Relaxed structures from a DFT study of these cases:
- interstitial Cl in HfSi (Pnma)
- off-center Cl on Hf's site in HfSi (Pnma)
- off-center Cl on Si's site in HfSi (Pnma)

They can include metastable forms and reference structures, such as a clean host or a free molecule. Learned potentials proposed many of the starting structures, and made any amorphous part.

A periodic cell (ClHf96Si96), relaxed in r2SCAN:
193
Lattice="0 -11.3118 10.4534 0 11.3118 10.4534 -13.738 0 -10.4534" pbc="T T T"
Hf -12.718 0.943 -8.334
Si -13.447 -2.825 -5.95
Hf -11.516 -0.941 -5.855
Si -13.482 0.943 -5.853
Hf -11.516 2.826 -5.855
Hf -9.088 0.943 -4.556
Si -7.155 -0.944 -4.495
Hf -12.538 -6.586 -3.278
Si -10.594 -4.7 -3.35
Hf -12.532 -2.831 -3.263
Si -10.597 -0.94 -3.329
Hf -12.538 0.943 -3.25
Hf -5.663 0.943 -3.268
Si -10.597 2.826 -3.329
Hf -12.532 4.716 -3.263
Hf -8.072 -0.941 -1.954
Hf -8.072 2.827 -1.954
Si -10.006 -2.822 -1.883
Si -10.006 0.943 -1.878
Si -10.006 4.707 -1.883
Hf -11.557 -8.286 -0.744
Si -13.503 -6.546 -0.735
Hf -11.509 -4.712 -0.66
Si -13.445 -2.823 -0.723
Si -6.568 -2.822 -0.725
Hf -11.51 -0.945 -0.654
Hf -4.637 -0.944 -0.659
Si -13.445 0.943 -0.719
Si -6.572 0.943 -0.726
Hf -11.51 2.83 -0.654
Hf -4.637 2.829 -0.659
Si -13.445 4.709 -0.723
Hf -11.509 6.597 -0.66
Si -13.503 8.431 -0.735
Hf -9.081 -6.595 0.651
Si -7.157 -4.706 0.722
Hf -9.093 -2.827 0.653
Si -0.321 -0.951 0.716
Si -7.162 -0.942 0.726
Hf -9.094 0.943 0.654
Hf -2.264 0.943 0.652
Si -7.162 2.827 0.726
Hf -9.093 4.712 0.653
Si -7.157 6.591 0.722
Si -10.593 -4.709 1.886
Si -3.725 -4.71 1.89
Si -10.597 -0.943 1.877
Si -3.735 -0.944 1.891
Si -10.597 2.829 1.877
Si -3.735 2.829 1.891
Si -10.593 6.595 1.886
Si -10.542 -8.394 2.012
Hf -12.544 -6.595 1.956
Hf -5.647 -6.578 1.961
Hf -12.532 -2.827 1.958
Hf -5.663 -2.826 1.955
Hf -12.532 0.943 1.953
Hf -5.667 0.943 1.954
Hf -12.532 4.712 1.958
Hf -5.663 4.712 1.955
Hf -12.544 8.48 1.956
Si -10.542 10.28 2.012
Hf -8.043 -8.477 3.279
Hf -8.062 -4.706 3.266
Si -10.008 -2.831 3.33
Si -3.142 -2.825 3.339
Hf -8.074 -0.944 3.265
Hf -1.22 -0.942 3.286
Si -10.012 0.943 3.322
Si -3.152 0.943 3.348
Hf -8.074 2.829 3.265
Hf -1.22 2.827 3.286
Si -10.008 4.716 3.33
Si -3.142 4.711 3.339
Hf -8.062 6.591 3.266
Si -9.989 -10.369 3.377
Si -9.99 -6.571 3.377
Si -9.99 8.456 3.377
Si -13.447 -6.602 4.504
Si -6.564 -6.592 4.504
Si -13.445 -2.832 4.498
Si -6.569 -2.825 4.497
Hf -11.513 -0.947 4.55
Si -13.442 0.943 4.493
Si -6.571 0.943 4.494
Hf -11.513 2.832 4.55
Si -13.445 4.718 4.498
Si -6.569 4.71 4.497
Si -6.564 8.477 4.504
Hf -4.636 -8.478 4.567
Hf -11.515 -4.714 4.567
Hf -4.637 -4.709 4.568
Hf -4.643 -0.943 4.574
Hf -4.643 2.829 4.574
Hf -11.515 6.6 4.567
Hf -4.637 6.594 4.568
Hf -9.096 0.943 5.843
Hf -9.086 -6.602 5.898
Hf -2.23 -6.594 5.884
Si -7.156 -4.713 5.949
Hf -9.089 -2.841 5.863
Hf -2.239 -2.83 5.885
Hf -2.244 0.943 5.901
Hf -9.089 4.726 5.863
Hf -2.239 4.716 5.885
Si -7.156 6.598 5.949
Hf -9.086 8.487 5.898
Si -7.155 -8.483 5.958
Si -0.3 -4.706 5.952
Si -0.311 -0.954 5.985
Si -7.166 -0.941 5.955
Si -7.166 2.827 5.955
Si -0.311 2.839 5.985
Si -0.3 6.591 5.952
Si -3.738 -8.48 7.107
Si -10.594 -4.726 7.104
Si -3.735 -4.711 7.111
Si -10.59 -0.97 7.068
Si -3.732 -0.946 7.118
Si -3.732 2.831 7.118
Si -10.59 2.855 7.068
Si -3.735 6.596 7.111
Si -3.738 10.365 7.107
Hf -5.663 -6.595 7.183
Hf -12.538 -2.841 7.176
Hf -5.661 -2.828 7.176
Hf -12.517 0.943 7.182
Hf -5.655 0.943 7.175
Hf -5.661 4.713 7.176
Hf -5.663 8.481 7.183
Si -9.979 0.943 8.404
Hf -1.236 -8.454 8.474
Hf -8.061 -4.73 8.491
Hf -1.221 -4.689 8.491
Si -9.973 -2.871 8.537
Hf -8.065 -0.943 8.506
Hf -1.212 -0.943 8.511
Hf -8.065 2.829 8.506
Hf -1.212 2.828 8.511
Si -9.973 4.756 8.537
Hf -8.061 6.616 8.491
Hf -1.221 6.574 8.491
Si -3.15 -10.369 8.553
Si -3.152 -6.588 8.561
Si -3.145 -2.829 8.564
Si -3.139 0.943 8.57
Si -3.145 4.714 8.564
Si -3.152 8.473 8.561
Si -13.595 0.943 9.647
Si -6.568 -6.604 9.729
Si -6.561 -2.842 9.717
Hf -11.557 -1.141 9.71
Si -6.515 0.943 9.721
Si -6.561 4.727 9.717
Hf -4.638 -4.714 9.797
Hf -4.618 -0.955 9.798
Hf -4.618 2.84 9.798
Hf -4.638 6.599 9.797
Cl -11.171 0.943 10.785
Hf -2.243 -6.592 11.108
Hf -9.081 -2.832 11.105
Hf -2.231 -2.829 11.111
Hf -2.227 0.943 11.114
Hf -2.231 4.715 11.111
Hf -2.243 8.478 11.108
Si -0.321 -8.475 11.169
Si -0.304 -4.701 11.189
Si -7.091 -0.983 11.184
Si -0.295 -0.943 11.185
Hf -8.848 0.943 11.171
Si -0.295 2.829 11.185
Si -7.091 2.869 11.184
Si -0.304 6.586 11.189
Si -3.725 -4.717 12.343
Si -3.719 -0.949 12.346
Si -3.719 2.834 12.346
Hf -5.647 -2.848 12.415
Hf -5.636 0.943 12.42
Hf -1.207 -4.718 13.727
Hf -8.043 -0.949 13.732
Hf -1.203 -0.945 13.725
Hf -1.203 2.83 13.725
Hf -1.207 6.603 13.727
Si -3.134 -2.832 13.795
Si -3.134 0.943 13.796
Si -3.134 4.717 13.795
Hf -4.636 -0.948 15.02
Si -6.558 0.943 14.965
Hf -2.23 -2.832 16.337
Hf -2.231 0.943 16.337
Si -0.293 -0.944 16.4
Si -0.293 2.829 16.4
Hf -1.236 -0.973 18.928

A periodic cell (ClHf95Si96), relaxed in r2SCAN:
192
Lattice="0 -11.3118 10.4534 0 11.3118 10.4534 -13.738 0 -10.4534" pbc="T T T"
Cl -13.704 0.943 -8.312
Si -13.434 -2.821 -5.963
Hf -11.511 -0.942 -5.851
Hf -11.511 2.827 -5.851
Si -13.421 0.943 -5.726
Hf -9.094 0.943 -4.568
Si -7.16 -0.939 -4.5
Hf -12.523 -6.589 -3.298
Si -10.589 -4.708 -3.344
Hf -12.524 -2.828 -3.265
Si -10.598 -0.933 -3.328
Hf -5.655 0.943 -3.266
Si -10.598 2.819 -3.328
Hf -12.524 4.713 -3.265
Hf -12.545 0.943 -3.178
Hf -8.067 -0.941 -1.955
Hf -8.067 2.826 -1.955
Si -10.001 -2.821 -1.884
Si -9.995 0.943 -1.869
Si -10.001 4.706 -1.884
Si -13.449 -6.538 -0.784
Si -13.449 8.424 -0.784
Hf -11.515 -8.462 -0.681
Hf -11.498 -4.701 -0.657
Si -13.442 -2.821 -0.723
Si -6.569 -2.827 -0.726
Hf -4.631 -0.946 -0.662
Si -13.453 0.943 -0.683
Si -6.563 0.943 -0.724
Hf -4.631 2.831 -0.662
Si -13.442 4.706 -0.723
Hf -11.498 6.586 -0.657
Hf -11.506 -0.942 -0.644
Hf -11.506 2.827 -0.644
Hf -9.101 -6.604 0.663
Si -7.166 -4.716 0.728
Hf -9.089 -2.824 0.658
Si -7.154 -0.942 0.726
Hf -9.086 0.943 0.664
Hf -2.195 0.943 0.664
Si -7.154 2.828 0.726
Hf -9.089 4.709 0.658
Si -7.166 6.602 0.728
Si -10.697 -8.535 1.904
Hf -12.523 -6.566 1.935
Si -10.582 -4.708 1.886
Si -3.733 -4.718 1.878
Si -10.59 -0.941 1.889
Si -3.713 -0.939 1.879
Si -10.59 2.827 1.889
Si -3.713 2.825 1.879
Si -10.582 6.593 1.886
Hf -12.523 8.451 1.935
Si -10.697 10.42 1.904
Hf -5.667 -6.601 1.955
Hf -12.522 -2.829 1.954
Hf -5.658 -2.826 1.954
Hf -12.525 0.943 1.963
Hf -5.656 0.943 1.953
Hf -12.522 4.715 1.954
Hf -5.658 4.712 1.954
Si -10.05 -10.369 3.344
Hf -8.073 -8.493 3.272
Si -10.014 -6.62 3.317
Hf -8.075 -4.718 3.272
Si -10.003 -2.829 3.34
Si -3.144 -2.832 3.325
Hf -8.067 -0.944 3.269
Hf -1.197 -0.949 3.296
Si -10.002 0.943 3.343
Hf -8.067 2.83 3.269
Hf -1.197 2.834 3.296
Si -10.003 4.715 3.34
Si -3.144 4.717 3.325
Hf -8.075 6.604 3.272
Si -10.014 8.505 3.317
Si -3.172 0.943 3.361
Si -13.434 -6.605 4.49
Si -6.576 -6.604 4.498
Si -13.443 -2.834 4.489
Si -6.575 -2.832 4.498
Si -13.446 0.943 4.486
Si -6.568 0.943 4.499
Si -13.443 4.719 4.489
Si -6.575 4.717 4.498
Si -6.576 8.489 4.498
Hf -4.639 -8.48 4.57
Hf -11.505 -4.721 4.565
Hf -4.645 -4.714 4.565
Hf -4.637 -0.953 4.571
Hf -11.508 -0.946 4.563
Hf -11.508 2.831 4.563
Hf -4.637 2.838 4.571
Hf -11.505 6.607 4.565
Hf -4.645 6.599 4.565
Hf -9.101 -6.609 5.877
Hf -2.229 -6.59 5.876
Si -0.293 -4.703 5.944
Hf -9.092 -2.833 5.88
Hf -2.23 -2.82 5.88
Hf -9.093 0.943 5.881
Hf -2.222 0.943 5.903
Hf -9.092 4.718 5.88
Hf -2.23 4.705 5.88
Si -0.293 6.588 5.944
Hf -9.101 8.495 5.877
Si -7.16 -8.488 5.954
Si -7.166 -4.719 5.952
Si -0.295 -0.955 6.021
Si -7.164 -0.944 5.951
Si -7.164 2.829 5.951
Si -0.295 2.841 6.021
Si -7.166 6.605 5.952
Si -3.726 -8.479 7.107
Si -10.589 -4.719 7.11
Si -3.736 -4.708 7.107
Si -10.594 -0.944 7.106
Si -3.736 -0.939 7.118
Hf -12.527 0.943 7.138
Si -10.594 2.829 7.106
Si -3.736 2.825 7.118
Si -3.736 6.593 7.107
Si -3.726 10.364 7.107
Hf -5.662 -6.599 7.181
Hf -12.523 -2.838 7.156
Hf -5.669 -2.827 7.181
Hf -5.669 0.943 7.186
Hf -5.669 4.713 7.181
Hf -5.662 8.484 7.181
Hf -1.206 -8.479 8.47
Hf -8.073 -4.718 8.498
Hf -1.221 -4.684 8.482
Hf -8.08 -0.943 8.496
Hf -1.224 -0.939 8.533
Hf -8.08 2.828 8.496
Hf -1.224 2.825 8.533
Hf -8.073 6.603 8.498
Hf -1.221 6.569 8.482
Si -3.131 -10.369 8.564
Si -3.136 -6.588 8.558
Si -10.006 -2.834 8.563
Si -3.157 -2.821 8.564
Si -10.015 0.943 8.57
Si -3.154 0.943 8.582
Si -10.006 4.719 8.563
Si -3.157 4.706 8.564
Si -3.136 8.474 8.558
Si -13.4 0.943 9.639
Si -6.569 -6.599 9.727
Si -6.583 -2.827 9.728
Si -6.587 0.943 9.732
Si -6.583 4.713 9.728
Hf -4.647 -4.709 9.791
Hf -11.515 -0.964 9.773
Hf -4.653 -0.941 9.8
Hf -4.653 2.826 9.8
Hf -4.647 6.594 9.791
Si -0.22 -8.362 11.044
Si -0.22 10.248 11.044
Hf -2.226 -6.584 11.088
Hf -9.101 -2.823 11.117
Hf -2.237 -2.822 11.106
Hf -9.102 0.943 11.109
Hf -2.235 0.943 11.122
Hf -2.237 4.707 11.106
Hf -2.226 8.469 11.088
Si -0.301 -4.692 11.17
Si -7.177 -0.942 11.184
Si -0.296 -0.943 11.199
Si -7.177 2.827 11.184
Si -0.296 2.828 11.199
Si -0.301 6.577 11.17
Si -3.733 -4.708 12.332
Si -3.737 -0.941 12.343
Si -3.737 2.827 12.343
Hf -5.667 -2.825 12.409
Hf -5.676 0.943 12.411
Hf -1.207 -4.722 13.719
Hf -8.073 -0.933 13.725
Hf -1.212 -0.946 13.725
Hf -1.212 2.832 13.725
Hf -1.207 6.608 13.719
Si -3.143 -2.832 13.787
Si -3.146 0.943 13.796
Si -3.143 4.717 13.787
Hf -4.639 -0.947 15.023
Si -6.566 0.943 14.955
Hf -2.229 -2.836 16.329
Hf -2.229 0.943 16.328
Si -0.294 -0.948 16.392
Si -0.294 2.834 16.392
Hf -1.206 -0.948 18.924

A periodic cell (ClHf96Si95), relaxed in r2SCAN:
192
Lattice="0 -11.3118 10.4534 0 11.3118 10.4534 -13.738 0 -10.4534" pbc="T T T"
Cl -13.24 0.943 -6.591
Si -13.451 -2.807 -5.934
Hf -11.509 -0.931 -5.893
Hf -11.509 2.817 -5.893
Hf -9.133 0.943 -4.588
Si -7.173 -0.936 -4.5
Hf -12.527 -6.598 -3.276
Si -10.595 -4.712 -3.342
Hf -12.536 -2.842 -3.259
Si -10.616 -0.945 -3.34
Hf -5.666 0.943 -3.267
Si -10.616 2.83 -3.34
Hf -12.536 4.727 -3.259
Hf -12.557 0.943 -3.223
Hf -8.081 -0.936 -1.957
Hf -8.081 2.822 -1.957
Si -10.009 -2.825 -1.886
Si -10.021 0.943 -1.89
Si -10.009 4.71 -1.886
Hf -11.499 -8.47 -0.693
Si -13.443 -6.596 -0.731
Hf -11.507 -4.711 -0.657
Si -13.447 -2.832 -0.717
Si -6.575 -2.82 -0.725
Hf -11.518 -0.942 -0.656
Hf -4.636 -0.939 -0.652
Si -13.457 0.943 -0.709
Si -6.574 0.943 -0.725
Hf -11.518 2.827 -0.656
Hf -4.636 2.824 -0.652
Si -13.447 4.718 -0.717
Hf -11.507 6.596 -0.657
Si -13.443 8.481 -0.731
Hf -2.227 0.943 0.646
Hf -9.089 -6.583 0.652
Si -7.16 -4.705 0.728
Hf -9.097 -2.826 0.659
Si -7.163 -0.939 0.729
Si -0.286 -0.939 0.707
Hf -9.101 0.943 0.655
Si -7.163 2.824 0.729
Hf -9.097 4.711 0.659
Si -7.16 6.59 0.728
Hf -12.371 -10.369 1.692
Si -10.556 -8.458 1.863
Si -10.598 -4.712 1.887
Si -3.73 -4.71 1.889
Si -10.6 -0.943 1.885
Si -3.719 -0.937 1.897
Si -10.6 2.829 1.885
Si -3.719 2.822 1.897
Si -10.598 6.597 1.887
Si -10.556 10.343 1.863
Hf -12.527 -6.602 1.953
Hf -5.664 -6.593 1.958
Hf -12.533 -2.834 1.959
Hf -5.66 -2.823 1.958
Hf -12.532 0.943 1.958
Hf -5.657 0.943 1.961
Hf -12.533 4.719 1.959
Hf -5.66 4.708 1.958
Hf -12.527 8.488 1.953
Si -9.963 -10.369 3.295
Hf -8.062 -8.474 3.265
Si -10.008 -6.598 3.346
Hf -8.075 -4.712 3.272
Si -10.01 -2.831 3.341
Si -3.148 -2.831 3.346
Hf -1.21 -0.958 3.276
Hf -8.074 -0.942 3.27
Si -10.01 0.943 3.337
Hf -8.074 2.827 3.27
Hf -1.21 2.844 3.276
Si -10.01 4.716 3.341
Si -3.148 4.717 3.346
Hf -8.075 6.598 3.272
Si -10.008 8.483 3.346
Si -3.104 0.943 3.373
Si -13.451 -6.619 4.52
Si -6.573 -6.597 4.505
Si -13.447 -2.833 4.502
Si -6.573 -2.826 4.501
Si -13.445 0.943 4.492
Si -6.572 0.943 4.499
Si -13.447 4.718 4.502
Si -6.573 4.712 4.501
Si -6.573 8.482 4.505
Hf -4.644 -8.483 4.572
Hf -11.515 -4.728 4.571
Hf -4.643 -4.713 4.572
Hf -11.511 -0.947 4.564
Hf -4.637 -0.941 4.575
Hf -11.511 2.832 4.564
Hf -4.637 2.826 4.575
Hf -11.515 6.613 4.571
Hf -4.643 6.598 4.572
Hf -9.099 -6.604 5.886
Hf -2.232 -6.6 5.886
Hf -9.093 -2.832 5.881
Hf -2.235 -2.838 5.893
Hf -9.093 0.943 5.875
Hf -2.254 0.943 5.933
Hf -9.093 4.717 5.881
Hf -2.235 4.724 5.893
Hf -9.099 8.489 5.886
Si -7.173 -8.491 5.954
Si -7.164 -4.716 5.953
Si -0.299 -4.719 5.959
Si -7.161 -0.943 5.953
Si -0.311 -0.941 5.994
Si -7.161 2.828 5.953
Si -0.311 2.826 5.994
Si -7.164 6.601 5.953
Si -0.299 6.604 5.959
Si -3.733 -8.485 7.114
Si -10.595 -4.715 7.111
Si -3.736 -4.719 7.118
Si -10.59 -0.946 7.098
Si -3.735 -0.949 7.125
Hf -12.518 0.943 7.15
Si -10.59 2.831 7.098
Si -3.735 2.834 7.125
Si -3.736 6.605 7.118
Si -3.733 10.37 7.114
Hf -5.668 -6.605 7.184
Hf -12.527 -2.829 7.178
Hf -5.666 -2.832 7.183
Hf -5.665 0.943 7.188
Hf -5.666 4.718 7.183
Hf -5.668 8.49 7.184
Hf -1.21 -8.473 8.485
Hf -8.071 -4.723 8.497
Hf -1.21 -4.715 8.503
Hf -1.226 -0.952 8.535
Hf -8.072 -0.946 8.494
Si -10.003 0.943 8.544
Hf -8.072 2.832 8.494
Hf -1.226 2.837 8.535
Hf -8.071 6.608 8.497
Hf -1.21 6.6 8.503
Si -3.137 -10.369 8.561
Si -3.144 -6.599 8.571
Si -9.999 -2.838 8.559
Si -3.148 -2.837 8.574
Si -3.152 0.943 8.579
Si -9.999 4.723 8.559
Si -3.148 4.722 8.574
Si -3.144 8.484 8.571
Si -13.449 0.943 9.648
Si -6.575 -6.607 9.728
Si -6.573 -2.835 9.725
Si -6.571 0.943 9.725
Si -6.573 4.72 9.725
Hf -4.642 -4.72 9.802
Hf -11.499 -0.956 9.761
Hf -4.643 -0.948 9.803
Hf -4.643 2.834 9.803
Hf -4.642 6.606 9.802
Hf -2.224 -6.605 11.121
Hf -9.089 -2.844 11.105
Hf -2.232 -2.834 11.119
Hf -9.078 0.943 11.079
Hf -2.235 0.943 11.123
Hf -2.232 4.719 11.119
Hf -2.224 8.491 11.121
Si -0.286 -8.488 11.161
Si -0.295 -4.717 11.185
Si -7.158 -0.948 11.176
Si -0.298 -0.945 11.193
Si -7.158 2.833 11.176
Si -0.298 2.83 11.193
Si -0.295 6.603 11.185
Si -3.73 -4.716 12.343
Si -3.733 -0.945 12.345
Si -3.733 2.831 12.345
Hf -5.664 -2.834 12.412
Hf -5.665 0.943 12.409
Hf -1.208 -4.726 13.731
Hf -8.062 -0.952 13.718
Hf -1.211 -0.948 13.728
Hf -1.211 2.833 13.728
Hf -1.208 6.612 13.731
Si -3.142 -2.831 13.797
Si -3.143 0.943 13.797
Si -3.142 4.716 13.797
Hf -4.644 -0.943 15.025
Si -6.577 0.943 14.954
Hf -2.232 -2.827 16.34
Hf -2.231 0.943 16.335
Si -0.295 -0.944 16.401
Si -0.295 2.829 16.401
Hf -1.21 -0.953 18.938
